Relaxed structures from a DFT study of La on Hf's site in a stack of amorphous HfO2 between Ti3AlC(001) electrodes

They can include metastable forms and reference structures, such as a clean host or a free molecule. Learned potentials proposed many of the starting structures, and made any amorphous part.

A periodic cell (Al24C16Hf62LaO126Ti56, net moment 1.2 μB), relaxed in r2SCAN:
285
Lattice="11.7866 0 0 0 11.7866 0 0.6227 -0.4848 26.7096" pbc="T T T"
Al 10.188 2.434 0.041
Ti 1.75 8.122 -0.001
Al 7.422 11.069 0.031
Al 4.376 2.124 0.069
Al 4.528 7.989 0.129
Al 1.605 10.887 0.089
Al 7.392 5.139 0.218
Ti 0.052 6.65 1.822
Ti 8.924 9.595 1.8
Ti 8.922 0.805 1.938
Ti 2.967 3.679 1.859
Ti 11.825 3.699 1.927
Ti 8.963 6.702 1.947
Ti 5.934 0.707 1.964
C 1.524 2.196 1.985
C 4.47 5.126 2.026
C 10.357 5.183 1.972
Ti 2.969 6.56 2.01
C 7.45 8.104 1.984
Ti 0.072 9.582 1.982
Ti 5.972 9.565 2.004
C 4.46 11.01 1.996
C 10.372 11.061 2.007
Ti 2.98 0.688 2.059
C 7.398 2.216 2.054
Ti 5.905 3.636 2.138
Ti 8.866 3.72 2.122
C 1.531 8.084 2.077
Ti 0.067 0.724 2.207
Ti 5.973 6.608 2.194
Ti 3.047 9.5 2.172
Ti 7.397 2.072 4.116
Al 4.461 2.175 4.104
Al 10.349 2.24 4.099
Ti 1.574 2.334 4.064
Al 1.507 5.132 4.096
Ti 4.331 5.051 4.11
Al 7.46 5.135 4.098
Ti 10.503 5.234 4.086
Ti 1.438 7.942 4.124
Al 4.484 8.07 4.096
Al 10.386 8.119 4.064
Ti 7.527 8.25 4.059
Al 1.522 11.02 4.106
Ti 10.232 11.005 4.096
Ti 4.601 11.077 4.102
Al 7.428 11.058 4.09
Ti 5.964 6.605 5.972
Ti 3.035 9.532 6.045
Ti 2.992 0.723 6.118
Ti 11.778 0.797 6.061
C 1.515 2.207 6.102
Ti 5.943 3.649 6.144
Ti 8.949 3.646 6.148
Ti 8.923 6.656 6.067
C 7.412 8.101 6.121
Ti 11.82 9.57 6.126
C 7.416 2.2 6.169
C 4.484 5.13 6.201
C 10.377 5.177 6.18
Ti 2.981 6.563 6.2
C 1.535 8.098 6.197
Ti 5.972 9.596 6.228
C 4.458 11.024 6.202
C 10.361 11.072 6.176
Ti 5.928 0.721 6.305
Ti 8.866 0.73 6.349
Ti 3.055 3.607 6.332
Ti 11.864 3.714 6.306
Ti 8.848 9.623 6.3
Ti 11.869 6.621 6.386
Al 7.461 5.202 7.953
Al 4.559 7.959 7.97
Al 1.478 11.094 7.951
Al 1.654 5.126 8.097
Al 10.309 8.109 8.052
Al 4.407 2.033 8.172
Ti 1.498 2.1 8.16
Ti 7.384 2.404 8.22
Ti 7.428 7.908 8.197
Ti 1.787 8.473 8.214
Al 7.312 11.091 8.216
Al 10.374 2.284 8.264
Ti 4.84 5.057 8.295
Ti 10.18 5.218 8.277
Ti 4.223 10.923 8.322
Ti 10.386 10.98 8.293
O 4.077 1.188 9.881
O 1.633 5.33 9.908
O 6.678 11.152 9.924
Hf 11.945 6.936 9.974
O 1.239 2.294 10.07
O 10.513 2.717 10.147
O 7.213 2.374 10.194
O 10.704 5.304 10.241
O 7.394 8.112 10.217
O 4.16 10.131 10.183
Hf 3.402 6.55 10.251
O 10.114 10.909 10.264
O 4.856 5.025 10.485
O 1.899 8.095 10.643
Hf 9.313 8.994 10.705
O 1.4 -0.086 10.864
Hf 11.314 0.791 10.854
Hf 6.62 6.145 10.855
Hf 5.883 0.964 10.972
Hf 0.418 3.981 11.038
O 5.01 7.546 11.113
Hf 5.914 9.512 11.07
Hf 2.46 10.052 11.276
O 8.37 5.098 11.429
O 10.878 7.969 11.369
Hf 2.708 1.651 11.455
Hf 8.494 2.982 11.588
O 2.421 3.688 11.835
O 0.465 6 11.973
O 8.075 10.072 11.995
O 9.736 1.504 12.051
O 4.624 2.362 12.133
O 5.443 11.194 12.214
Hf 10.072 6.064 12.391
O 8.686 7.562 12.426
O 7.295 1.15 12.467
O 3.137 6.298 12.517
O 0.871 1.817 12.574
O 11.081 11.368 12.59
O 2.933 -0.037 12.766
O 11.095 4.016 12.85
Hf 4.13 4.23 12.798
O 3.73 9.218 12.762
Hf 9.07 -0.198 12.904
O 5.817 5.638 12.899
O 6.215 8.584 12.881
O 1.16 9.605 12.874
Hf 1.209 7.602 12.972
O 7.468 3.486 13.221
Hf 4.62 7.455 13.433
Hf 0.973 -0.097 13.667
O 11.188 7.229 13.92
Hf 7.891 8.659 13.905
Hf 4.587 10.762 14.028
O 9.53 9.918 14.173
Hf 0.454 3.113 14.327
O 9.177 5.571 14.335
Hf 6.733 1.846 14.379
O 2.793 3.824 14.429
O 8.52 0.709 14.595
O 11.242 1.381 14.563
O 5.348 3.504 14.629
Hf 6.996 4.977 14.63
O 6.707 10.43 14.574
O 4.827 0.951 14.713
O 2.213 7.565 14.719
O 6.961 7.129 14.954
O 1.949 1.388 15.123
O 4.459 6.236 15.126
O 4.675 8.78 15.188
O 0.805 5.104 15.279
O 2.889 10.697 15.312
O 0.36 10.833 15.412
Hf 10.817 6.049 15.499
O 7.998 3.032 15.571
Hf 3.71 2.456 15.739
O 10.737 3.549 15.845
Hf 9.788 1.672 15.855
Hf 2.685 5.646 15.859
Hf 10.604 9.687 15.852
Hf 2.851 8.868 16.158
O 8.624 8.869 16.303
Hf 7.58 10.786 16.339
O 6.746 0.834 16.417
O 11.405 7.901 16.486
O 9.607 11.388 16.505
O 6.573 5.096 16.659
Hf 5.837 7.5 16.655
Hf 1.727 0.022 16.866
O 3.532 4.237 16.934
O 9.613 6.296 17.091
O 6.207 9.631 17.231
O 2.097 7.07 17.313
O 11.571 0.895 17.371
La 8.765 4.232 17.432
O 2.261 2.06 17.453
O 1.553 9.814 17.463
O 4.978 2.359 17.575
O 3.722 -0.146 17.738
O 4.703 6.344 17.818
O 9.039 1.777 17.864
O 4.037 8.69 17.859
O 10.462 9.663 18.097
Hf 9.117 7.945 18.157
Hf 6.895 1.435 18.283
Hf 5.166 4.394 18.291
O 7.151 7.348 18.254
Hf 0.524 8.353 18.384
O 7.882 11.37 18.441
Hf 9.928 -0.077 18.574
Hf 0.521 2.342 18.683
Hf 4.991 10.33 18.72
O 11.445 4.145 18.83
O 7.073 3.393 18.865
Hf 3.539 1.513 19.067
O 1.669 0.327 19.173
Hf 3.363 7.097 19.215
O 10.783 7.287 19.431
O 5.496 0.523 19.523
O 8.852 5.283 19.511
O 3.55 5.174 19.692
O 10.831 1.474 19.793
O 1.527 7.425 19.861
O 1.944 2.804 20.004
O 8.511 8.49 20.04
O 4.755 2.982 20.105
O 6.085 5.33 20.081
O 0.474 9.701 20.065
Hf 10.667 5.319 20.205
O 6.236 9.561 20.196
Hf 6.763 7.328 20.317
O 3.61 9.994 20.275
O 9.353 11.356 20.631
O 4.715 7.597 20.657
Hf 7.658 4.095 20.777
Hf 1.873 10.987 20.931
O 7.665 1.882 20.966
O 3.444 0.906 21.118
Hf 9.624 1.468 21.352
O 9.708 3.65 21.379
Hf 11.581 8.331 21.439
Hf 8.021 9.973 21.379
Hf 4.465 4.783 21.475
Hf 5.394 1.531 21.559
O 7.932 6.106 21.596
O 0.821 0.738 21.814
O 11.291 6.199 21.889
Hf 4.828 9.434 21.921
Hf 1.887 2.45 21.97
O 6.147 11.273 22.096
O 6.196 3.523 22.203
O 6.821 8.386 22.311
O 9.823 8.88 22.269
O 3.68 3.166 22.515
O 1.3 7.718 22.546
O 0.544 3.823 22.62
O 2.957 5.641 22.554
O 0.65 10.118 22.609
O 5.533 6.03 22.832
O 3.207 10.563 22.753
O 10.503 1.629 23.114
O 3.969 8.235 23.346
O 8.359 10.691 23.285
Hf 1.051 5.829 23.383
Hf 7.358 6.598 23.408
Hf 10.369 3.776 23.567
O 8.35 4.53 23.646
O 5.16 1.381 23.656
Hf 12.083 0.194 23.772
O 2.151 1.52 23.906
Hf 2.068 9.019 23.868
Hf 6.872 -0.112 24.168
Hf 6.785 3.409 24.262
Hf 4.037 6.361 24.263
Hf 9.667 9.234 24.287
Hf 3.655 -0.011 24.587
O 7.732 1.698 24.625
O 11.249 5.279 24.585
O 5.27 10.522 24.591
Hf 3.528 2.99 24.706
O 4.975 4.421 24.66
O 8.395 7.687 24.705
O 10.702 10.888 24.689
O 2.276 4.606 24.845
O 2.124 7.117 24.79
O 11.314 8.2 24.775
O 1.766 10.863 24.917
O 10.318 3.059 25.377
O 11.946 0.998 25.687
Ti 10.905 4.67 26.547
Al 11.172 7.745 26.547
Ti 7.899 7.5 26.616
Ti 5.176 10.321 26.617
Ti 1.815 1.534 26.652
Ti 7.959 1.785 26.692
Al 2.09 4.623 26.694
Ti 5.382 4.713 26.662
Ti 11.097 10.978 26.658

A periodic cell (Al24C16Hf63O126Ti56, net moment 0.6 μB), relaxed in r2SCAN:
285
Lattice="11.7866 0 0 0 11.7866 0 0.6227 -0.4848 26.7096" pbc="T T T"
Al 10.196 2.437 0.029
Ti 1.809 8.107 -0.003
Al 7.434 11.064 0.009
Al 4.388 2.115 0.068
Al 1.631 10.851 0.073
Al 7.407 5.126 0.229
Al 4.546 7.973 0.159
Ti 0.067 6.645 1.812
Ti 8.946 9.583 1.772
Ti 5.948 0.695 1.948
Ti 8.936 0.794 1.926
Ti 0.057 3.688 1.926
Ti 2.982 3.662 1.862
Ti 8.982 6.695 1.937
C 1.539 2.179 1.987
C 7.412 2.203 2.046
C 4.487 5.114 2.03
C 10.374 5.174 1.963
Ti 2.977 6.538 2.02
C 7.469 8.094 1.962
Ti 0.094 9.576 1.981
Ti 5.995 9.557 1.996
C 4.479 10.995 1.987
C 10.387 11.051 1.995
Ti 2.994 0.668 2.059
Ti 5.92 3.621 2.142
Ti 8.883 3.708 2.119
C 1.549 8.071 2.072
Ti 0.079 0.713 2.207
Ti 5.992 6.595 2.194
Ti 3.067 9.485 2.193
Ti 7.549 8.241 4.047
Ti 7.415 2.055 4.116
Al 4.48 2.158 4.101
Al 10.364 2.229 4.095
Ti 1.59 2.326 4.066
Ti 4.346 5.033 4.112
Al 1.524 5.117 4.097
Al 7.48 5.122 4.093
Ti 10.525 5.225 4.075
Ti 1.448 7.924 4.119
Al 4.511 8.055 4.093
Al 10.402 8.11 4.053
Al 1.536 11.01 4.104
Al 7.446 11.045 4.083
Ti 10.243 10.995 4.087
Ti 4.628 11.068 4.097
Ti 5.986 6.592 5.966
Ti 3.058 9.519 6.023
Ti 3.013 0.709 6.114
Ti 11.794 0.787 6.058
C 1.536 2.193 6.103
Ti 5.962 3.636 6.137
Ti 8.964 3.634 6.146
Ti 8.942 6.648 6.058
C 7.433 8.088 6.115
Ti 11.836 9.556 6.118
C 7.431 2.187 6.179
C 4.506 5.116 6.205
C 10.397 5.167 6.158
Ti 3.004 6.552 6.189
C 1.558 8.089 6.188
Ti 5.993 9.582 6.233
C 4.481 11.008 6.197
C 10.378 11.061 6.167
Ti 5.946 0.707 6.31
Ti 3.08 3.587 6.329
Ti 11.886 3.705 6.316
Ti 8.867 9.612 6.293
Ti 8.881 0.717 6.352
Ti 11.887 6.616 6.388
Al 7.467 5.192 7.947
Al 1.502 11.072 7.938
Al 4.587 7.923 7.974
Al 1.701 5.122 8.082
Al 10.32 8.105 8.053
Al 4.431 2.012 8.185
Ti 1.522 2.068 8.154
Ti 7.4 2.403 8.237
Ti 10.183 5.226 8.24
Ti 7.44 7.897 8.2
Ti 1.814 8.461 8.202
Al 7.342 11.08 8.222
Al 10.384 2.256 8.251
Ti 4.861 5.032 8.302
Ti 4.224 10.92 8.313
Ti 10.415 10.957 8.284
O 4.089 1.096 9.891
O 1.677 5.316 9.893
Hf 11.961 6.942 9.948
O 6.751 11.154 9.947
O 1.26 2.243 10.082
O 10.517 2.676 10.12
O 7.27 2.373 10.236
O 10.675 5.333 10.187
Hf 3.434 6.555 10.227
O 7.443 8.079 10.241
O 4.226 10.086 10.16
O 10.203 10.842 10.263
O 4.793 4.953 10.602
O 1.917 8.074 10.561
Hf 6.614 6.109 10.807
Hf 9.363 8.98 10.752
O 1.398 -0.187 10.867
Hf 11.318 0.724 10.883
Hf 0.349 3.983 10.851
Hf 5.923 0.956 10.972
Hf 5.973 9.496 11.054
O 5.048 7.515 11.15
Hf 2.51 9.975 11.193
Hf 2.705 1.582 11.435
O 8.359 5.109 11.439
O 10.946 7.959 11.416
Hf 8.552 2.995 11.623
O 0.481 5.962 11.926
O 9.698 1.419 11.983
O 8.132 10.077 12.034
O 4.566 2.387 12.073
O 2.209 3.594 12.056
O 5.47 11.167 12.19
Hf 10.11 6.036 12.407
O 7.247 1.143 12.549
O 8.751 7.585 12.489
O 0.863 1.577 12.582
O 11.059 3.959 12.648
O 3.131 6.297 12.579
O 3.012 -0.088 12.703
Hf 4.143 4.26 12.718
O 3.724 9.18 12.74
O 11.058 11.371 12.693
O 1.173 9.552 12.834
O 6.217 8.66 12.912
Hf 9.049 -0.169 13.019
O 5.796 5.638 12.954
Hf 1.135 7.541 12.985
O 7.55 3.473 13.282
Hf 4.647 7.481 13.451
Hf 1.086 11.508 13.603
Hf 0.841 3.196 13.938
Hf 7.913 8.698 13.918
O 11.195 7.04 13.978
Hf 4.601 10.774 13.983
O 9.558 9.941 14.248
O 9.139 5.508 14.304
Hf 6.754 1.866 14.453
O 2.866 3.925 14.457
O 8.669 0.983 14.616
O 5.363 3.516 14.611
Hf 7.035 5.007 14.583
O 6.798 10.564 14.562
O 4.842 0.949 14.717
O 11.277 2.158 14.822
O 2.059 7.561 14.774
O 6.907 7.178 14.927
O 2.042 1.413 15.036
O 4.655 8.892 15.161
O 2.739 10.672 15.181
O 0.678 4.934 15.288
O 4.346 6.413 15.277
O 11.999 11.069 15.373
Hf 10.639 5.884 15.638
Hf 3.727 2.473 15.735
O 7.903 3.192 15.741
Hf 2.556 5.646 15.857
Hf 9.795 1.932 16.022
Hf 10.588 9.78 15.953
Hf 2.815 8.865 16.126
O 8.587 8.948 16.319
O 6.772 0.891 16.443
Hf 7.545 10.808 16.408
O 9.551 -0.301 16.54
O 10.215 3.963 16.546
O 6.605 5.223 16.635
O 11.104 7.812 16.628
Hf 5.78 7.478 16.658
Hf 1.657 0.073 16.796
O 3.464 4.28 16.954
O 9.166 6.239 17.024
O 6.153 9.633 17.232
O 2.006 7.059 17.335
O 1.361 9.786 17.287
O 11.501 1.015 17.386
O 2.228 2.051 17.43
Hf 8.392 4.392 17.39
O 4.898 2.347 17.566
O 3.64 -0.209 17.665
O 3.953 8.669 17.849
O 4.712 6.343 17.927
O 8.944 1.912 17.987
Hf 9.093 7.97 18.112
O 10.425 9.739 18.134
Hf 6.87 1.474 18.333
O 7.11 7.375 18.267
Hf 5.012 4.376 18.369
Hf 0.463 8.319 18.393
O 7.851 11.409 18.482
Hf 9.89 0.003 18.592
Hf 0.548 2.403 18.719
O 6.976 3.502 18.683
Hf 4.928 10.311 18.708
Hf 3.51 1.447 19.043
O 1.635 0.292 19.145
O 11.778 4.269 19.079
O 8.93 4.935 19.289
Hf 3.315 7.085 19.255
O 10.702 7.221 19.371
O 5.426 0.479 19.481
O 10.844 1.54 19.826
O 3.519 5.156 19.765
O 1.463 7.404 19.883
O 2.033 2.731 20.003
O 8.489 8.541 19.982
O 4.79 2.962 20.083
O 6.073 5.33 20.099
O 12.249 9.668 20.054
Hf 10.651 5.308 20.231
O 6.191 9.561 20.177
Hf 6.728 7.362 20.285
O 3.566 9.963 20.268
O 9.356 11.396 20.641
O 7.636 1.901 20.741
Hf 7.635 4.064 20.657
O 4.678 7.594 20.675
Hf 1.843 10.964 20.927
O 3.446 0.864 21.114
Hf 9.605 1.512 21.342
O 9.653 3.662 21.429
O 8.062 6.097 21.412
Hf 8.016 9.991 21.351
Hf 4.516 4.772 21.528
Hf 11.612 8.32 21.484
Hf 5.361 1.505 21.568
O 0.831 0.725 21.812
O 11.3 6.203 21.902
Hf 4.816 9.442 21.918
Hf 1.91 2.428 21.977
O 6.17 11.291 22.062
O 6.261 3.482 22.201
O 6.859 8.379 22.255
O 9.813 8.855 22.257
O 3.727 3.127 22.492
O 0.572 3.818 22.599
O 3.044 5.629 22.609
O 1.356 7.69 22.553
O 0.638 10.085 22.597
O 5.659 6.022 22.821
O 3.192 10.541 22.754
O 10.509 1.644 23.091
Hf 7.51 6.593 23.287
O 4.015 8.241 23.349
O 8.353 10.68 23.271
Hf 1.112 5.802 23.396
O 5.126 1.327 23.645
Hf 10.405 3.793 23.557
O 8.408 4.62 23.656
Hf 12.08 0.197 23.77
O 2.169 1.508 23.892
Hf 2.065 8.997 23.908
Hf 6.879 -0.103 24.171
Hf 6.841 3.497 24.269
Hf 4.147 6.415 24.279
Hf 9.676 9.25 24.278
Hf 3.653 -0.043 24.585
O 7.717 1.738 24.58
O 4.989 4.426 24.64
O 11.291 5.29 24.581
O 5.295 10.513 24.572
Hf 3.557 2.971 24.706
O 8.434 7.669 24.673
O 11.377 8.243 24.74
O 10.687 10.914 24.679
O 2.241 4.518 24.847
O 2.189 7.07 24.795
O 1.735 10.864 24.903
O 10.331 3.067 25.363
O 11.959 1.012 25.674
Ti 10.924 4.672 26.541
Al 11.223 7.763 26.517
Ti 7.902 7.475 26.584
Ti 5.155 10.27 26.602
Ti 11.125 10.978 26.649
Ti 1.831 1.509 26.656
Ti 7.957 1.8 26.676
Al 2.102 4.598 26.692
Ti 5.391 4.695 26.667

A periodic cell (Al24C16Hf62LaO126Ti56), relaxed in HSE06:
285
Lattice="11.7866 0 0 0 11.7866 0 0.6227 -0.4848 26.7096" pbc="T T T"
Ti 7.365 2.277 0.017
Al 1.458 5.098 0.025
Ti 1.731 8.134 0.035
Al 4.368 2.139 0.093
Al 10.194 2.424 0.08
Al 1.614 10.87 0.102
Al 7.427 11.069 0.054
Al 7.387 5.138 0.247
Al 4.508 7.985 0.196
Ti 0.042 6.647 1.83
Ti 8.919 9.588 1.794
Ti 5.919 0.706 1.94
Ti 2.956 3.679 1.865
Ti 8.925 0.813 1.956
C 1.512 2.198 2.013
Ti 11.811 3.688 1.955
C 4.465 5.121 2.047
C 10.344 5.178 1.987
Ti 8.964 6.706 1.96
C 7.447 8.1 1.995
Ti 0.07 9.572 1.986
Ti 5.966 9.568 2.017
C 4.449 11.005 2.013
C 10.364 11.051 2.013
Ti 2.97 0.691 2.074
C 7.389 2.211 2.072
Ti 5.906 3.635 2.146
Ti 8.858 3.715 2.14
Ti 2.96 6.555 2.055
C 1.524 8.072 2.096
Ti 0.066 0.709 2.232
Ti 5.969 6.61 2.225
Ti 3.033 9.501 2.22
Ti 7.362 2.055 4.117
Al 4.462 2.176 4.105
Al 10.342 2.236 4.1
Ti 1.599 2.33 4.072
Ti 4.315 5.032 4.115
Al 1.496 5.119 4.099
Al 7.456 5.125 4.099
Ti 10.503 5.252 4.087
Ti 1.41 7.923 4.128
Al 4.482 8.069 4.098
Al 10.379 8.116 4.066
Ti 7.531 8.262 4.055
Al 1.508 11.022 4.108
Ti 10.226 10.98 4.094
Ti 4.615 11.103 4.099
Al 7.424 11.057 4.086
Ti 5.957 6.603 5.941
Ti 11.777 0.801 6.032
Ti 3.03 9.534 6.01
Ti 2.996 0.733 6.115
C 1.514 2.208 6.096
Ti 8.943 3.64 6.132
Ti 8.914 6.652 6.054
C 7.402 8.103 6.102
Ti 11.815 9.572 6.127
C 7.408 2.196 6.157
Ti 5.929 3.641 6.152
C 4.477 5.135 6.195
C 10.37 5.182 6.166
Ti 2.964 6.555 6.173
C 1.531 8.104 6.187
Ti 5.972 9.603 6.209
C 4.449 11.023 6.183
C 10.357 11.073 6.154
Ti 5.927 0.715 6.316
Ti 8.865 0.733 6.329
Ti 3.057 3.603 6.348
Ti 11.854 3.709 6.294
Ti 8.843 9.626 6.303
Ti 11.871 6.614 6.391
Al 7.457 5.204 7.92
Al 4.547 7.944 7.932
Al 1.481 11.103 7.924
Al 10.292 8.1 8.023
Ti 1.485 2.109 8.141
Al 1.656 5.131 8.073
Al 4.397 2.023 8.164
Al 10.376 2.282 8.235
Ti 7.39 2.397 8.197
Ti 10.185 5.211 8.248
Ti 7.411 7.904 8.162
Ti 1.794 8.493 8.184
Al 7.311 11.087 8.201
Ti 4.836 5.044 8.271
Ti 4.217 10.905 8.284
Ti 10.383 10.995 8.259
O 4.078 1.198 9.878
O 1.632 5.339 9.88
Hf 11.946 6.944 9.937
O 6.686 11.145 9.913
O 1.24 2.297 10.047
O 10.514 2.712 10.125
O 4.151 10.142 10.144
O 7.215 2.368 10.159
O 10.704 5.307 10.199
Hf 3.403 6.562 10.199
O 7.386 8.116 10.18
O 10.128 10.901 10.216
O 4.853 5.021 10.478
O 1.89 8.106 10.613
Hf 9.3 8.995 10.676
O 1.399 -0.081 10.844
Hf 11.311 0.786 10.828
Hf 6.604 6.148 10.827
Hf 5.88 0.961 10.95
Hf 0.415 3.992 11.001
Hf 5.896 9.514 11.034
O 5.006 7.545 11.079
O 10.859 7.961 11.329
Hf 2.455 10.054 11.255
Hf 2.7 1.653 11.439
O 8.361 5.101 11.401
Hf 8.488 2.984 11.56
O 2.407 3.688 11.823
O 0.458 6.015 11.93
O 9.721 1.495 12.011
O 8.098 10.075 11.985
O 4.613 2.366 12.113
O 5.435 11.192 12.187
Hf 10.075 6.079 12.362
O 8.685 7.572 12.396
O 7.285 1.161 12.45
O 3.136 6.31 12.52
O 0.87 1.811 12.564
O 11.074 11.376 12.572
O 3.732 9.221 12.732
O 2.921 -0.04 12.752
O 11.105 4.025 12.816
Hf 4.127 4.239 12.752
O 6.212 8.592 12.842
O 1.161 9.603 12.849
Hf 9.066 -0.186 12.901
O 5.805 5.651 12.896
Hf 1.218 7.598 12.95
O 7.476 3.491 13.2
Hf 4.625 7.469 13.424
Hf 0.964 -0.09 13.652
O 11.197 7.209 13.894
Hf 7.885 8.678 13.865
Hf 4.577 10.775 14.008
O 9.517 9.933 14.185
Hf 0.446 3.12 14.304
O 9.177 5.585 14.31
Hf 6.73 1.863 14.366
O 2.809 3.851 14.419
O 8.521 0.739 14.58
O 11.238 1.4 14.558
O 5.355 3.517 14.611
Hf 7.016 4.987 14.601
O 6.714 10.438 14.553
O 4.826 0.965 14.698
O 2.196 7.573 14.713
O 6.961 7.152 14.921
O 1.953 1.409 15.12
O 4.453 6.307 15.169
O 4.676 8.813 15.157
O 0.797 5.1 15.27
O 2.894 10.706 15.313
O 0.361 10.85 15.403
Hf 10.809 6.047 15.485
O 7.989 3.052 15.561
Hf 3.714 2.478 15.727
Hf 9.777 1.699 15.848
O 10.711 3.574 15.819
Hf 2.679 5.649 15.836
Hf 10.603 9.707 15.861
Hf 2.867 8.865 16.147
O 8.637 8.887 16.324
Hf 7.577 10.789 16.326
O 6.744 0.841 16.401
O 11.389 7.912 16.489
O 9.601 11.409 16.499
O 6.595 5.142 16.624
Hf 5.852 7.477 16.644
Hf 1.735 0.024 16.855
O 3.534 4.252 16.928
O 9.622 6.289 17.09
O 6.211 9.63 17.22
O 2.114 7.072 17.306
O 11.576 0.899 17.381
La 8.728 4.254 17.426
O 1.558 9.811 17.443
O 2.271 2.05 17.463
O 4.969 2.366 17.582
O 3.728 -0.158 17.754
O 9.031 1.802 17.852
O 4.746 6.338 17.86
O 4.05 8.681 17.852
O 10.475 9.683 18.101
Hf 9.135 7.948 18.155
Hf 6.888 1.443 18.262
Hf 5.145 4.389 18.328
O 7.176 7.344 18.255
Hf 0.534 8.361 18.387
O 7.875 11.389 18.418
Hf 9.916 -0.061 18.563
Hf 0.537 2.322 18.705
Hf 5.004 10.321 18.718
O 7.059 3.4 18.864
O 11.478 4.132 18.861
Hf 3.545 1.499 19.076
O 1.678 0.326 19.188
Hf 3.379 7.093 19.211
O 10.799 7.279 19.428
O 5.506 0.526 19.525
O 8.869 5.243 19.524
O 3.564 5.171 19.714
O 10.823 1.464 19.796
O 1.544 7.432 19.857
O 1.958 2.788 20.024
O 8.526 8.48 20.046
O 4.757 2.976 20.125
O 6.09 5.318 20.112
O 0.496 9.691 20.078
Hf 10.685 5.311 20.211
O 6.254 9.557 20.199
Hf 6.778 7.322 20.314
O 3.629 9.994 20.282
O 9.33 11.364 20.624
O 4.73 7.596 20.654
Hf 7.665 4.09 20.791
Hf 1.893 10.985 20.943
O 7.676 1.893 20.988
O 3.457 0.902 21.132
Hf 9.63 1.466 21.362
O 9.721 3.641 21.408
Hf 8.042 9.956 21.397
Hf 4.471 4.771 21.505
Hf 11.611 8.324 21.456
Hf 5.405 1.518 21.571
O 7.939 6.094 21.606
O 0.838 0.729 21.841
O 11.324 6.192 21.889
Hf 4.851 9.421 21.913
Hf 1.906 2.44 21.991
O 6.166 11.251 22.118
O 6.197 3.51 22.223
O 6.834 8.367 22.304
O 9.85 8.877 22.289
O 3.682 3.168 22.553
O 2.969 5.641 22.594
O 1.308 7.713 22.593
O 0.69 10.109 22.615
O 0.561 3.812 22.661
O 3.249 10.554 22.767
O 5.543 6.012 22.867
O 10.506 1.615 23.126
O 8.372 10.679 23.303
Hf 1.052 5.827 23.425
Hf 7.367 6.581 23.42
O 4.005 8.228 23.361
Hf 10.376 3.75 23.594
O 5.199 1.362 23.665
O 8.344 4.51 23.666
Hf 12.103 0.179 23.796
O 2.176 1.512 23.921
Hf 2.124 9.029 23.876
Hf 6.891 -0.117 24.193
Hf 6.771 3.404 24.288
Hf 4.041 6.356 24.289
Hf 9.669 9.215 24.313
Hf 3.677 -0.004 24.614
O 11.252 5.247 24.613
O 7.726 1.702 24.673
O 4.968 4.413 24.706
O 8.342 7.708 24.734
O 5.293 10.54 24.656
O 10.744 10.842 24.721
Hf 3.485 3.014 24.77
O 2.15 7.149 24.826
O 11.252 8.12 24.806
O 2.28 4.653 24.883
O 1.791 10.869 24.902
O 10.31 3.049 25.413
O 11.943 0.986 25.703
Ti 10.904 4.644 26.579
Ti 7.874 7.485 26.641
Al 11.144 7.701 26.574
Ti 1.772 1.529 26.703
Ti 5.38 4.742 26.7
Ti 5.147 10.298 26.652
Ti 11.09 10.976 26.684
